Relaxed structures from a DFT study of Si on C's site next to Ti on Si's site in SiC (P63mc); 4H polytype

They can include metastable forms, forms that only their symmetry keeps from distorting, and reference structures, such as a clean host or a free molecule. Many lattices were held, and may come from another functional. Learned potentials proposed many of the starting structures, and made any amorphous part.

A supercell with the defect (47 C, 48 Si and 1 Ti atoms, charge -1, net moment 1 μB), relaxed in HSE06:
96
Lattice="9.2337 5.3311 0 -9.2337 5.3311 0 0 5.3311 10.0772" pbc="T T T"
Si 4.615 2.666 0.001
Si 1.539 7.999 0.001
Si -1.536 2.658 1.612
C 1.612 2.668 1.887
C -6.154 5.329 1.888
C 3.075 5.329 1.887
C 6.118 5.262 1.896
C -3.116 5.398 1.894
C 0.038 5.401 1.896
C -4.617 7.995 1.894
C -1.54 8.002 1.892
C 1.538 7.996 1.894
C 4.543 7.998 1.886
C 0.035 10.595 1.896
Si -4.618 4.441 2.514
Si 1.541 4.442 2.515
Si 4.592 4.414 2.52
Si -1.538 4.62 2.549
Si -6.124 7.101 2.515
Si -3.087 7.142 2.526
Si 0.009 7.144 2.527
Si 3.047 7.101 2.514
Si 1.563 9.746 2.52
Si -1.539 9.77 2.528
Si 0.158 1.69 2.557
Si 6 7.02 2.554
C 1.542 4.436 4.408
C -1.538 4.474 4.435
C -6.151 7.098 4.408
C -3.074 7.117 4.429
C -0.003 7.119 4.429
C 3.075 7.097 4.407
C 6.126 7.097 4.434
C -4.624 9.766 4.416
C -1.538 9.777 4.43
C 1.548 9.766 4.415
C 4.615 9.766 4.407
C 0.033 12.426 4.437
Si -3.09 5.333 5.032
Si 0.012 5.334 5.032
Si 3.075 5.327 5.04
Si -7.682 7.993 5.047
Si -4.626 7.991 5.033
Si 1.549 7.991 5.033
Si 4.605 7.993 5.045
Si 7.696 7.998 4.996
Si -3.088 10.666 5.038
Si 0.012 10.665 5.039
Si 3.081 10.657 5.04
Si -1.539 8.006 5.079
C 0.025 5.313 6.902
C -4.647 7.983 6.904
C 1.568 7.984 6.904
C 4.609 7.999 6.924
C 6.129 10.642 6.901
C -6.157 10.662 6.929
C -3.086 10.689 6.904
C 0.008 10.689 6.904
C 3.077 10.661 6.928
C -1.54 13.329 6.905
C 1.545 13.331 6.926
C -1.542 8.013 6.995
Si -1.54 6.114 7.513
Si -3.176 8.937 7.533
Si 0.096 8.937 7.534
Si -1.54 11.555 7.549
Si 1.537 6.222 7.562
Si -6.168 8.89 7.568
Si 3.086 8.889 7.567
Si 6.149 8.871 7.554
Si -4.626 11.562 7.563
Si 1.545 11.563 7.563
Si 4.615 11.552 7.561
Si 0.003 14.203 7.555
Ti -1.534 7.941 9.344
C -1.542 5.962 9.367
C 6.139 8.849 9.448
C -3.287 9.017 9.356
C 0.208 9.02 9.359
C -1.54 11.55 9.449
C 0.013 14.182 9.449
C 1.529 6.229 9.454
C -6.192 8.896 9.455
C 3.112 8.895 9.455
C -4.643 11.582 9.453
C 1.564 11.585 9.453
C 4.623 11.558 9.453
Si -4.642 8.019 10.068
Si 1.563 8.019 10.069
Si 6.142 10.621 10.076
Si -6.161 10.667 10.071
Si -3.107 10.685 10.071
Si 0.029 10.69 10.073
Si 3.082 10.667 10.071
Si -1.539 13.324 10.07
Si 0.01 15.955 10.076

A supercell with the defect (47 C, 48 Si and 1 Ti atoms, charge -1, net moment 1 μB), relaxed in PBEsol:
96
Lattice="9.2337 5.3311 0 -9.2337 5.3311 0 0 5.3311 10.0772" pbc="T T T"
Si 4.615 2.667 0.003
Si 6.138 5.295 0.002
Si 0.023 5.36 0
Si 1.537 7.999 0.004
Si 0.014 10.628 0.002
Si -1.537 2.663 1.562
C 1.608 2.669 1.887
C -6.155 5.328 1.888
C 3.075 5.329 1.888
C 6.12 5.264 1.897
C -3.116 5.395 1.895
C 0.038 5.398 1.897
C -4.617 7.995 1.895
C -1.54 8.001 1.892
C 1.537 7.996 1.895
C 4.546 7.999 1.886
C 0.032 10.597 1.896
Si -4.619 4.441 2.516
Si 1.541 4.442 2.517
Si 4.592 4.415 2.523
Si -6.125 7.1 2.517
Si -3.086 7.141 2.529
Si 0.007 7.143 2.53
Si 3.048 7.1 2.517
Si 1.562 9.747 2.523
Si -1.539 9.769 2.529
Si 0.149 1.693 2.555
Si -1.538 4.614 2.551
Si 6.007 7.023 2.552
C 1.544 4.435 4.409
C -1.537 4.469 4.434
C -6.152 7.096 4.409
C -3.072 7.114 4.43
C -0.003 7.116 4.43
C 3.078 7.096 4.408
C 6.132 7.098 4.432
C -4.622 9.765 4.418
C -1.536 9.777 4.43
C 1.548 9.765 4.416
C 4.616 9.765 4.407
C 0.03 12.427 4.434
Si -3.09 5.33 5.032
Si 0.013 5.332 5.032
Si 3.076 5.326 5.043
Si -7.682 7.994 5.047
Si -4.624 7.99 5.034
Si 1.549 7.991 5.034
Si 4.607 7.994 5.046
Si 7.697 7.999 5.001
Si -3.085 10.665 5.038
Si 0.012 10.663 5.038
Si 3.081 10.655 5.043
Si -1.538 8.009 5.081
C 0.024 5.313 6.904
C -4.651 7.979 6.906
C 1.572 7.981 6.906
C 4.61 7.997 6.924
C 6.129 10.642 6.904
C -6.157 10.661 6.931
C -3.084 10.693 6.907
C 0.009 10.692 6.907
C 3.078 10.659 6.93
C -1.539 13.328 6.906
C 1.543 13.33 6.926
C -1.541 8.016 6.997
Si -1.541 6.116 7.514
Si -3.182 8.936 7.519
Si 0.1 8.935 7.521
Si 1.535 6.224 7.565
Si -6.17 8.889 7.567
Si 3.088 8.887 7.566
Si 6.15 8.87 7.552
Si -4.627 11.563 7.565
Si -1.539 11.558 7.551
Si 1.547 11.564 7.565
Si 4.616 11.553 7.564
Si 0.002 14.202 7.553
Ti -1.542 7.96 9.289
C -1.541 5.987 9.379
C 6.141 8.854 9.447
C -3.276 9.009 9.363
C 0.193 9.009 9.366
C 0.011 14.187 9.448
C 1.531 6.227 9.456
C -6.191 8.894 9.455
C 3.109 8.894 9.455
C -4.641 11.579 9.454
C -1.54 11.552 9.451
C 1.56 11.581 9.455
C 4.62 11.557 9.455
Si -4.645 8.013 10.071
Si 1.565 8.012 10.072
Si -6.159 10.665 10.074
Si -3.103 10.689 10.075
Si 3.08 10.665 10.073
Si -1.539 13.328 10.071

A supercell with the defect (47 C, 48 Si and 1 Ti atoms, charge -1, net moment 1 μB), relaxed in RPBE:
96
Lattice="9.2337 5.3311 0 -9.2337 5.3311 0 0 5.3311 10.0772" pbc="T T T"
Si 4.615 2.667 0.003
Si 6.139 5.293 0.002
Si 0.025 5.36 -0.001
Si 1.538 7.999 0.003
Si 0.014 10.626 0.002
Si -1.536 2.661 1.581
C 1.609 2.669 1.887
C -6.154 5.328 1.888
C 3.075 5.329 1.888
C 6.12 5.263 1.897
C -3.116 5.395 1.895
C 0.038 5.398 1.896
C -4.617 7.995 1.895
C -1.54 8.001 1.892
C 1.537 7.996 1.895
C 4.545 7.999 1.886
C 0.033 10.597 1.896
Si -4.618 4.441 2.516
Si 1.541 4.442 2.517
Si 4.592 4.415 2.523
Si -6.125 7.1 2.517
Si -3.086 7.141 2.529
Si 0.007 7.143 2.53
Si 3.048 7.1 2.517
Si 1.563 9.747 2.523
Si -1.539 9.77 2.529
Si 0.152 1.692 2.556
Si -1.538 4.615 2.551
Si 6.005 7.022 2.552
C 1.544 4.435 4.408
C -1.537 4.47 4.433
C -6.152 7.096 4.409
C -3.072 7.115 4.429
C -0.004 7.117 4.429
C 3.077 7.096 4.408
C 6.131 7.098 4.432
C -4.623 9.765 4.417
C -1.537 9.778 4.429
C 1.548 9.765 4.416
C 4.615 9.766 4.407
C 0.03 12.427 4.434
Si -3.09 5.331 5.031
Si 0.012 5.332 5.032
Si 3.076 5.326 5.043
Si -7.682 7.994 5.047
Si -4.625 7.99 5.034
Si 1.549 7.991 5.034
Si 4.606 7.994 5.046
Si 7.696 7.998 4.999
Si -3.086 10.665 5.037
Si 0.011 10.664 5.038
Si 3.081 10.655 5.042
Si -1.539 8.009 5.079
C 0.025 5.312 6.903
C -4.651 7.98 6.905
C 1.571 7.981 6.905
C 4.61 7.998 6.924
C 6.129 10.642 6.903
C -6.158 10.661 6.931
C -3.084 10.692 6.906
C 0.008 10.691 6.906
C 3.078 10.66 6.93
C -1.539 13.329 6.905
C 1.544 13.33 6.926
C -1.541 8.016 6.991
Si -1.541 6.117 7.512
Si -3.18 8.936 7.521
Si 0.098 8.934 7.523
Si 1.535 6.224 7.564
Si -6.169 8.889 7.568
Si 3.087 8.888 7.566
Si 6.15 8.87 7.552
Si -4.627 11.562 7.565
Si -1.539 11.557 7.55
Si 1.547 11.563 7.564
Si 4.617 11.553 7.564
Si 0.002 14.202 7.553
Ti -1.54 7.955 9.31
C -1.541 5.976 9.377
C 6.14 8.852 9.447
C -3.282 9.013 9.362
C 0.2 9.014 9.365
C -1.54 11.551 9.45
C 0.011 14.185 9.448
C 1.53 6.228 9.455
C -6.192 8.895 9.455
C 3.11 8.895 9.455
C -4.642 11.581 9.454
C 1.562 11.583 9.454
C 4.621 11.558 9.455
Si -4.645 8.014 10.071
Si 1.565 8.014 10.072
Si -6.16 10.666 10.073
Si -3.104 10.689 10.075
Si 3.081 10.666 10.072
Si -1.539 13.327 10.071

A supercell with the defect (47 C, 48 Si and 1 Ti atoms, charge -1, net moment 1 μB), relaxed in r2SCAN:
96
Lattice="9.2337 5.3311 0 -9.2337 5.3311 0 0 5.3311 10.0772" pbc="T T T"
Si 6.142 5.29 0.001
Si 0.026 5.365 0.001
Si -4.617 7.995 0.002
Si 1.538 7.998 0.002
Si -1.532 2.663 1.612
C 1.613 2.668 1.887
C -6.155 5.329 1.886
C 3.075 5.329 1.886
C 6.117 5.264 1.896
C -3.117 5.397 1.89
C 0.037 5.4 1.895
C -4.616 7.996 1.892
C -1.54 8.001 1.891
C 1.537 7.996 1.891
C 4.541 7.997 1.885
C 0.034 10.596 1.891
Si -4.62 4.442 2.513
Si 1.541 4.443 2.516
Si 4.593 4.415 2.521
Si 6.001 7.023 2.548
Si -6.124 7.101 2.515
Si -3.089 7.141 2.524
Si 0.009 7.144 2.526
Si 3.045 7.101 2.514
Si 1.56 9.747 2.516
Si -1.54 9.77 2.525
Si 0.156 1.69 2.556
Si -1.541 4.62 2.551
C 1.541 4.438 4.409
C -1.538 4.477 4.436
C -6.152 7.1 4.408
C -3.077 7.117 4.427
C -0.003 7.121 4.428
C 3.074 7.099 4.407
C 6.128 7.098 4.43
C -4.625 9.767 4.417
C -1.538 9.778 4.428
C 1.547 9.768 4.413
C 4.615 9.768 4.407
C 0.032 12.428 4.436
Si -3.09 5.334 5.035
Si 0.011 5.336 5.035
Si 3.075 5.327 5.041
Si -7.683 7.994 5.047
Si -4.627 7.991 5.035
Si 1.549 7.993 5.031
Si 4.606 7.994 5.043
Si 7.696 7.999 4.997
Si -3.087 10.665 5.039
Si 0.011 10.664 5.038
Si 3.08 10.658 5.038
Si -1.545 8.005 5.077
C 0.028 5.314 6.905
C -4.649 7.984 6.905
C 1.569 7.986 6.904
C 4.611 7.998 6.923
C 6.131 10.644 6.903
C -6.156 10.662 6.929
C -3.085 10.69 6.906
C 0.009 10.684 6.905
C 3.078 10.661 6.927
C -1.538 13.328 6.906
C 1.544 13.33 6.925
C -1.557 8.006 6.991
Si -1.533 6.116 7.524
Si -3.173 8.938 7.535
Si 0.093 8.929 7.528
Si 1.536 6.223 7.564
Si -6.167 8.888 7.568
Si 3.091 8.888 7.566
Si 6.152 8.871 7.555
Si -4.625 11.561 7.564
Si -1.539 11.552 7.55
Si 1.547 11.562 7.563
Si 4.615 11.551 7.56
Si 0.004 14.202 7.556
Ti -1.493 7.97 9.347
C -1.551 5.965 9.366
C 6.141 8.847 9.449
C -3.288 9.006 9.355
C 0.214 9.022 9.369
C -1.542 11.546 9.449
C 0.011 14.18 9.449
C 1.528 6.226 9.453
C -6.194 8.894 9.455
C 3.115 8.892 9.454
C -4.644 11.579 9.453
C 1.563 11.582 9.452
C 4.621 11.556 9.454
Si -4.645 8.017 10.071
Si 1.571 8.012 10.075
Si -6.162 10.666 10.073
Si -3.109 10.677 10.07
Si 3.081 10.666 10.072
Si -1.541 13.323 10.072
Si 0.001 15.957 10.074
